Relaxed structures from a DFT study of these cases, among others:
- the reaction Al* + F* + HNMe2(g) → Al(NMe2)* + HF(g) at a top Al atom (originally bonded to 4 F and 2 O) on amorphous AlOF
- the reaction Al(NMe2)* + 2 F* → Al vacancy + AlF2(NMe2)(g) at a top Al atom (originally bonded to 4 F and 2 O) on amorphous AlOF
- the reaction Al* + 3 F* → Al vacancy + AlF3(g) at a top Al atom (originally bonded to 4 F and 2 O) on amorphous AlOF
- the reaction Al* + 3 F* + HNMe2(g) → Al vacancy + AlF2(NMe2)(g) + HF(g) at a top Al atom (originally bonded to 4 F and 2 O) on amorphous AlOF
- the vacancy left by removing a top Al atom (originally bonded to 4 F and 2 O) and 3 F on amorphous AlOF
- gaseous AlF2(NMe2)
- the reaction Al* + F* + Ga(NMe2)3(g) → Al(NMe2)* + GaF(NMe2)2(g) at a top Al atom (originally bonded to 4 F and 2 O) on amorphous AlOF
- the reaction Al* + 3 F* + Ga(NMe2)3(g) → Al vacancy + AlF2(NMe2)(g) + GaF(NMe2)2(g) at a top Al atom (originally bonded to 4 F and 2 O) on amorphous AlOF

They can include metastable forms and reference structures, such as a clean host or a free molecule. Learned potentials proposed many of the starting structures, and made any amorphous part.

A slab (Al36C2F35H6NO36), relaxed in r2SCAN+rVV10 with the first 50 atoms held:
116
Lattice="11.8 0 0 0 11.8 0 0 0 30" pbc="T T F"
F 10.697 7.894 6
F 9.956 0.698 6.312
F 0.081 10.541 6.388
F 7.578 2.884 6.626
F 10.168 3.12 6.922
Al 11.182 9.065 7.038
F 0.736 4.896 7.112
F 4.406 11.67 7.09
F 0.494 1.266 7.216
F 5.581 4.692 7.21
Al 8.903 1.732 7.39
Al 10.992 11.716 7.613
F 3.149 5.864 7.743
O 7.801 0.434 7.751
O 10.007 10.14 7.834
Al 11.315 3.894 7.93
F 7.989 8.231 7.868
F 2.638 10.022 7.952
Al 6.657 3.512 8.078
O 0.449 8.503 8.326
O 5.63 2.116 8.474
Al 1.987 4.706 8.517
Al 3.735 11.307 8.586
O 10.121 1.186 8.706
Al 4.669 5.369 8.722
Al 6.506 0.613 8.793
F 8.25 3.054 8.789
O 0.904 3.211 8.783
F 10.396 4.955 8.819
Al 1.187 1.349 8.881
O 0.516 11.398 8.9
O 2.969 1.115 9.017
O 3.532 3.892 8.958
O 5.281 7.063 9.12
Al 8.951 9.459 9.069
Al 6.886 7.761 9.151
Al 1.305 9.852 9.228
F 1.041 6.029 9.378
O 5.343 11.234 9.398
Al 4.187 2.355 9.492
O 6.14 4.533 9.494
Al 11.675 7.544 9.806
O 9.956 8.141 9.762
O 7.263 9.385 9.835
O 7.86 6.577 10.014
F 2.766 10.49 10.148
Al 9.255 0.782 10.188
F 3.42 5.972 10.242
F 9.342 10.8 10.253
O 7.462 0.971 10.381
F 0.822 1.401 10.611
O 0.752 8.886 10.707
Al 5.931 10.292 10.816
Al 7.009 5.254 10.909
Al 4.44 7.232 10.881
O 4.885 8.915 11.002
O 4.964 2.038 11.079
O 11 6.384 11.149
Al 9.27 7.055 11.072
Al 6.72 2.141 11.528
F 2.472 3.408 11.509
O 10.057 1.218 11.614
F 0.064 3.475 11.635
O 7.491 3.704 11.733
O 5.585 6.085 11.673
O 4.724 11.151 12.004
Al 1.162 2.128 12.146
F 2.673 1.073 12.17
Al 11.646 5.132 12.168
O 3.223 7.787 12.23
O 8.259 5.956 12.315
Al 3.753 9.604 12.288
O 9.194 8.21 12.449
Al 0.644 9.364 12.383
F 6.962 9.906 12.386
Al 4.547 1.043 12.614
O 2.114 10.245 12.844
Al 10.599 0.245 12.891
O 1.421 5.4 12.897
O 10.977 10.242 12.881
F 10.262 4.53 13.04
O 6.373 1.28 13.063
Al 2.851 4.14 13.101
O 0.459 0.833 13.207
F 0.705 7.871 13.243
Al 8.359 4.419 13.33
Al 9.279 9.746 13.342
F 4.1 2.878 13.371
Al 5.439 6.017 13.409
Al 2.369 6.842 13.461
O 8.997 11.534 13.647
F 1.632 2.99 13.72
O 3.774 5.535 13.66
Al 8.186 7.249 13.694
F 6.497 4.728 13.91
O 6.359 7.447 13.893
F 4.689 9.367 13.871
Al 1.915 11.709 13.854
F 8.535 2.84 13.995
Al 6.461 9.273 14.034
F 3.607 0.443 14.159
Al 7.522 0.62 14.251
H 10.745 6.489 14.373
O 8.189 8.954 14.511
F 6.508 10.932 14.667
N 8.76 5.831 14.853
F 2.434 7.386 15.032
C 10.179 6.079 15.214
F 1.392 11.273 15.358
H 10.675 5.165 15.553
F 7.633 1.165 15.8
H 6.983 5.477 15.979
H 10.24 6.817 16.019
C 8.046 5.632 16.136
H 8.439 4.751 16.65
H 8.177 6.499 16.791

A slab (Al36C2F35H6NO36), relaxed in r2SCAN+rVV10 with the first 50 atoms held:
116
Lattice="11.8 0 0 0 11.8 0 0 0 30" pbc="T T F"
F 10.697 7.894 6
F 9.956 0.698 6.312
F 0.081 10.541 6.388
F 7.578 2.884 6.626
F 10.168 3.12 6.922
Al 11.182 9.065 7.038
F 0.736 4.896 7.112
F 4.406 11.67 7.09
F 0.494 1.266 7.216
F 5.581 4.692 7.21
Al 8.903 1.732 7.39
Al 10.992 11.716 7.613
F 3.149 5.864 7.743
O 7.801 0.434 7.751
O 10.007 10.14 7.834
Al 11.315 3.894 7.93
F 7.989 8.231 7.868
F 2.638 10.022 7.952
Al 6.657 3.512 8.078
O 0.449 8.503 8.326
O 5.63 2.116 8.474
Al 1.987 4.706 8.517
Al 3.735 11.307 8.586
O 10.121 1.186 8.706
Al 4.669 5.369 8.722
Al 6.506 0.613 8.793
F 8.25 3.054 8.789
O 0.904 3.211 8.783
F 10.396 4.955 8.819
Al 1.187 1.349 8.881
O 0.516 11.398 8.9
O 2.969 1.115 9.017
O 3.532 3.892 8.958
O 5.281 7.063 9.12
Al 8.951 9.459 9.069
Al 6.886 7.761 9.151
Al 1.305 9.852 9.228
F 1.041 6.029 9.378
O 5.343 11.234 9.398
Al 4.187 2.355 9.492
O 6.14 4.533 9.494
Al 11.675 7.544 9.806
O 9.956 8.141 9.762
O 7.263 9.385 9.835
O 7.86 6.577 10.014
F 2.766 10.49 10.148
Al 9.255 0.782 10.188
F 3.42 5.972 10.242
F 9.342 10.8 10.253
O 7.462 0.971 10.381
F 0.81 1.448 10.609
O 0.754 8.882 10.705
Al 5.931 10.292 10.816
Al 6.999 5.262 10.912
Al 4.431 7.238 10.878
O 4.876 8.92 10.992
O 4.961 2.043 11.078
Al 9.272 7.054 11.067
O 10.996 6.38 11.159
Al 6.704 2.121 11.529
F 2.435 3.454 11.527
O 10.059 1.25 11.605
O 7.496 3.68 11.748
O 5.574 6.085 11.674
F 0.006 3.49 11.762
O 4.723 11.158 12.001
F 2.693 1.108 12.139
Al 1.178 2.147 12.154
Al 11.627 5.174 12.247
O 3.214 7.79 12.221
O 8.231 5.943 12.32
Al 3.749 9.611 12.283
F 6.968 9.907 12.345
O 9.184 8.223 12.423
Al 0.642 9.363 12.381
Al 4.547 1.044 12.622
O 2.11 10.248 12.841
Al 10.612 0.25 12.865
O 10.977 10.247 12.853
O 1.415 5.419 12.952
O 6.362 1.324 13.09
Al 2.844 4.165 13.13
O 0.479 0.828 13.183
F 10.235 4.688 13.186
Al 8.283 4.378 13.299
F 0.695 7.876 13.251
Al 9.266 9.78 13.314
F 4.103 2.914 13.373
Al 5.427 6.069 13.415
Al 2.37 6.87 13.48
O 9.007 11.565 13.593
F 1.646 2.988 13.747
O 3.773 5.562 13.68
Al 8.171 7.306 13.658
F 6.509 4.795 13.924
O 6.356 7.495 13.863
F 4.666 9.366 13.857
Al 1.902 11.697 13.863
H 10.464 2.409 13.965
Al 6.451 9.333 14.019
F 3.58 0.461 14.155
Al 7.611 0.762 14.282
N 8.456 2.848 14.501
O 8.183 8.986 14.48
F 6.455 10.986 14.553
F 8.687 6.03 14.712
C 9.87 2.578 14.865
F 2.475 7.467 15.027
H 10.333 3.425 15.383
F 1.359 11.272 15.361
H 9.933 1.712 15.531
H 6.71 3.201 15.697
C 7.792 3.286 15.786
F 7.774 0.655 15.941
H 8.046 4.32 16.027
H 8.114 2.645 16.599

A slab (Al36C2F35H6NO36), relaxed in r2SCAN+rVV10 with the first 50 atoms held:
116
Lattice="11.8 0 0 0 11.8 0 0 0 30" pbc="T T F"
F 10.697 7.894 6
F 9.956 0.698 6.312
F 0.081 10.541 6.388
F 7.578 2.884 6.626
F 10.168 3.12 6.922
Al 11.182 9.065 7.038
F 0.736 4.896 7.112
F 4.406 11.67 7.09
F 0.494 1.266 7.216
F 5.581 4.692 7.21
Al 8.903 1.732 7.39
Al 10.992 11.716 7.613
F 3.149 5.864 7.743
O 7.801 0.434 7.751
O 10.007 10.14 7.834
Al 11.315 3.894 7.93
F 7.989 8.231 7.868
F 2.638 10.022 7.952
Al 6.657 3.512 8.078
O 0.449 8.503 8.326
O 5.63 2.116 8.474
Al 1.987 4.706 8.517
Al 3.735 11.307 8.586
O 10.121 1.186 8.706
Al 4.669 5.369 8.722
Al 6.506 0.613 8.793
F 8.25 3.054 8.789
O 0.904 3.211 8.783
F 10.396 4.955 8.819
Al 1.187 1.349 8.881
O 0.516 11.398 8.9
O 2.969 1.115 9.017
O 3.532 3.892 8.958
O 5.281 7.063 9.12
Al 8.951 9.459 9.069
Al 6.886 7.761 9.151
Al 1.305 9.852 9.228
F 1.041 6.029 9.378
O 5.343 11.234 9.398
Al 4.187 2.355 9.492
O 6.14 4.533 9.494
Al 11.675 7.544 9.806
O 9.956 8.141 9.762
O 7.263 9.385 9.835
O 7.86 6.577 10.014
F 2.766 10.49 10.148
Al 9.255 0.782 10.188
F 3.42 5.972 10.242
F 9.342 10.8 10.253
O 7.462 0.971 10.381
F 0.772 1.391 10.599
O 0.771 8.872 10.707
Al 5.944 10.307 10.812
Al 7.019 5.243 10.921
Al 4.469 7.211 10.919
O 4.954 2.039 11.063
O 11 6.375 11.146
Al 9.27 7.04 11.065
O 5.01 8.873 11.135
Al 6.702 2.163 11.497
F 2.457 3.384 11.493
O 10.025 1.145 11.657
F 0.05 3.437 11.659
O 7.509 3.685 11.733
O 5.584 6.036 11.703
F 2.678 1.053 12.078
Al 1.16 2.079 12.14
O 4.725 11.127 12.052
Al 11.645 5.112 12.16
F 7.2 10.523 12.181
O 8.238 5.934 12.308
O 3.261 7.752 12.269
O 9.155 8.184 12.441
Al 0.716 9.307 12.395
Al 3.861 9.541 12.433
Al 4.481 1.045 12.574
Al 10.626 0.154 12.894
O 1.424 5.359 12.887
O 2.169 10.18 12.908
O 11.038 10.151 12.932
O 6.345 1.252 13.009
F 10.263 4.545 13.035
Al 2.83 4.097 13.089
O 0.482 0.759 13.195
F 0.731 7.805 13.232
F 4.089 2.826 13.345
Al 8.368 4.419 13.372
Al 5.431 5.923 13.446
Al 9.354 9.619 13.424
Al 2.384 6.787 13.476
Al 7.333 11.73 13.504
F 1.63 2.932 13.71
O 3.76 5.464 13.676
Al 8.119 7.224 13.672
O 9.055 11.403 13.682
F 6.493 4.631 13.914
Al 1.887 11.626 13.914
O 6.331 7.307 14.019
F 4.757 9.308 13.987
F 8.575 2.923 14.135
F 3.534 0.455 14.15
H 10.729 6.524 14.337
O 8.163 8.889 14.532
F 6.525 10.851 14.74
N 8.758 5.85 14.843
Al 6.344 8.945 14.857
F 2.427 7.332 15.044
C 10.173 6.123 15.189
F 1.325 11.215 15.407
H 10.686 5.223 15.541
H 7 5.455 15.982
H 10.228 6.876 15.982
C 8.054 5.663 16.133
F 5.973 8.78 16.449
H 8.491 4.818 16.674
H 8.138 6.556 16.758

A slab (Al36C2F35H6NO36), relaxed in r2SCAN+rVV10 with the first 50 atoms held:
116
Lattice="11.8 0 0 0 11.8 0 0 0 30" pbc="T T F"
F 10.697 7.894 6
F 9.956 0.698 6.312
F 0.081 10.541 6.388
F 7.578 2.884 6.626
F 10.168 3.12 6.922
Al 11.182 9.065 7.038
F 0.736 4.896 7.112
F 4.406 11.67 7.09
F 0.494 1.266 7.216
F 5.581 4.692 7.21
Al 8.903 1.732 7.39
Al 10.992 11.716 7.613
F 3.149 5.864 7.743
O 7.801 0.434 7.751
O 10.007 10.14 7.834
Al 11.315 3.894 7.93
F 7.989 8.231 7.868
F 2.638 10.022 7.952
Al 6.657 3.512 8.078
O 0.449 8.503 8.326
O 5.63 2.116 8.474
Al 1.987 4.706 8.517
Al 3.735 11.307 8.586
O 10.121 1.186 8.706
Al 4.669 5.369 8.722
Al 6.506 0.613 8.793
F 8.25 3.054 8.789
O 0.904 3.211 8.783
F 10.396 4.955 8.819
Al 1.187 1.349 8.881
O 0.516 11.398 8.9
O 2.969 1.115 9.017
O 3.532 3.892 8.958
O 5.281 7.063 9.12
Al 8.951 9.459 9.069
Al 6.886 7.761 9.151
Al 1.305 9.852 9.228
F 1.041 6.029 9.378
O 5.343 11.234 9.398
Al 4.187 2.355 9.492
O 6.14 4.533 9.494
Al 11.675 7.544 9.806
O 9.956 8.141 9.762
O 7.263 9.385 9.835
O 7.86 6.577 10.014
F 2.766 10.49 10.148
Al 9.255 0.782 10.188
F 3.42 5.972 10.242
F 9.342 10.8 10.253
O 7.462 0.971 10.381
F 0.772 1.391 10.599
O 0.771 8.872 10.707
Al 5.944 10.307 10.812
Al 7.019 5.243 10.921
Al 4.469 7.211 10.919
O 4.954 2.039 11.063
O 11 6.375 11.146
Al 9.27 7.04 11.065
O 5.01 8.873 11.135
Al 6.702 2.163 11.497
F 2.457 3.384 11.493
O 10.025 1.145 11.657
F 0.05 3.437 11.659
O 7.509 3.685 11.733
O 5.584 6.036 11.703
F 2.678 1.053 12.078
Al 1.16 2.079 12.14
O 4.725 11.127 12.052
Al 11.645 5.112 12.16
F 7.2 10.523 12.181
O 8.238 5.935 12.308
O 3.261 7.752 12.269
O 9.155 8.184 12.441
Al 0.716 9.307 12.395
Al 3.861 9.541 12.433
Al 4.481 1.045 12.574
Al 10.626 0.154 12.894
O 1.424 5.359 12.887
O 2.169 10.18 12.908
O 11.038 10.151 12.932
O 6.345 1.252 13.009
F 10.263 4.545 13.036
Al 2.83 4.097 13.089
O 0.482 0.759 13.195
F 0.731 7.805 13.232
F 4.089 2.826 13.345
Al 8.368 4.419 13.372
Al 5.431 5.923 13.446
Al 9.354 9.619 13.424
Al 2.384 6.787 13.476
Al 7.333 11.73 13.504
F 1.63 2.932 13.71
O 3.76 5.464 13.677
Al 8.119 7.225 13.672
O 9.055 11.403 13.682
F 6.493 4.631 13.914
Al 1.887 11.626 13.914
O 6.331 7.308 14.019
F 4.757 9.308 13.987
F 8.574 2.924 14.135
F 3.534 0.455 14.15
H 10.729 6.524 14.337
O 8.163 8.889 14.532
F 6.525 10.851 14.74
N 8.758 5.85 14.843
Al 6.343 8.946 14.857
F 2.427 7.333 15.044
C 10.172 6.124 15.189
F 1.325 11.215 15.407
H 10.686 5.225 15.542
H 7 5.455 15.983
H 10.228 6.877 15.981
C 8.054 5.663 16.133
F 5.973 8.78 16.449
H 8.492 4.819 16.674
H 8.138 6.557 16.758

A slab (Al36C2F35H6NO36), relaxed in r2SCAN+rVV10 with the first 50 atoms held:
116
Lattice="11.8 0 0 0 11.8 0 0 0 30" pbc="T T F"
F 10.697 7.894 6
F 9.956 0.698 6.312
F 0.081 10.541 6.388
F 7.578 2.884 6.626
F 10.168 3.12 6.922
Al 11.182 9.065 7.038
F 0.736 4.896 7.112
F 4.406 11.67 7.09
F 0.494 1.266 7.216
F 5.581 4.692 7.21
Al 8.903 1.732 7.39
Al 10.992 11.716 7.613
F 3.149 5.864 7.743
O 7.801 0.434 7.751
O 10.007 10.14 7.834
Al 11.315 3.894 7.93
F 7.989 8.231 7.868
F 2.638 10.022 7.952
Al 6.657 3.512 8.078
O 0.449 8.503 8.326
O 5.63 2.116 8.474
Al 1.987 4.706 8.517
Al 3.735 11.307 8.586
O 10.121 1.186 8.706
Al 4.669 5.369 8.722
Al 6.506 0.613 8.793
F 8.25 3.054 8.789
O 0.904 3.211 8.783
F 10.396 4.955 8.819
Al 1.187 1.349 8.881
O 0.516 11.398 8.9
O 2.969 1.115 9.017
O 3.532 3.892 8.958
O 5.281 7.063 9.12
Al 8.951 9.459 9.069
Al 6.886 7.761 9.151
Al 1.305 9.852 9.228
F 1.041 6.029 9.378
O 5.343 11.234 9.398
Al 4.187 2.355 9.492
O 6.14 4.533 9.494
Al 11.675 7.544 9.806
O 9.956 8.141 9.762
O 7.263 9.385 9.835
O 7.86 6.577 10.014
F 2.766 10.49 10.148
Al 9.255 0.782 10.188
F 3.42 5.972 10.242
F 9.342 10.8 10.253
O 7.462 0.971 10.381
F 0.896 1.372 10.677
O 0.833 8.807 10.682
Al 5.908 10.257 10.806
Al 7.031 5.222 10.915
Al 4.472 7.164 10.934
O 4.986 1.993 11.046
O 10.956 6.404 11.13
Al 9.238 7.076 11.113
O 4.951 8.846 11.129
F 2.715 3.38 11.257
F 11.568 3.52 11.268
Al 6.717 2.123 11.526
O 10.206 1.148 11.651
O 7.542 3.626 11.685
O 5.577 5.975 11.692
Al 0.051 1.944 12.061
Al 11.569 5.109 12.076
F 7.122 10.479 12.125
O 4.67 11.06 12.133
F 2.71 0.785 12.328
O 8.19 5.858 12.304
O 3.262 7.644 12.292
Al 0.642 9.151 12.378
Al 4.516 1.013 12.473
Al 3.796 9.44 12.456
O 9.102 8.078 12.581
O 10.942 9.99 12.666
O 1.355 5.221 12.758
Al 2.672 3.869 12.872
O 2.072 10.063 12.912
Al 10.448 11.636 12.861
O 6.342 1.158 12.999
F 10.278 4.458 13.03
F 1.205 2.786 13.199
F 0.726 7.646 13.193
O 0.206 0.576 13.259
F 3.882 2.533 13.41
Al 8.324 4.345 13.358
Al 5.321 5.719 13.413
Al 2.359 6.589 13.413
O 3.662 5.194 13.536
Al 7.223 11.54 13.537
Al 1.81 11.685 13.532
Al 7.963 7.121 13.702
O 8.956 11.23 13.68
F 6.42 4.431 13.837
Al 9.431 9.36 13.796
F 8.616 2.799 14.003
F 4.633 9.196 14.013
O 6.153 7.094 14.081
H 10.613 6.413 14.398
O 7.882 8.761 14.541
N 8.635 5.706 14.841
F 6.353 10.773 14.777
F 2.644 0.225 14.905
Al 6.145 8.752 14.915
F 2.427 7.063 15.002
F 10.517 9.123 15.05
C 10.043 5.988 15.227
H 10.547 5.082 15.575
H 6.867 5.235 15.943
H 10.071 6.734 16.024
C 7.914 5.468 16.114
F 5.713 8.644 16.494
H 8.368 4.627 16.647
H 7.965 6.35 16.758
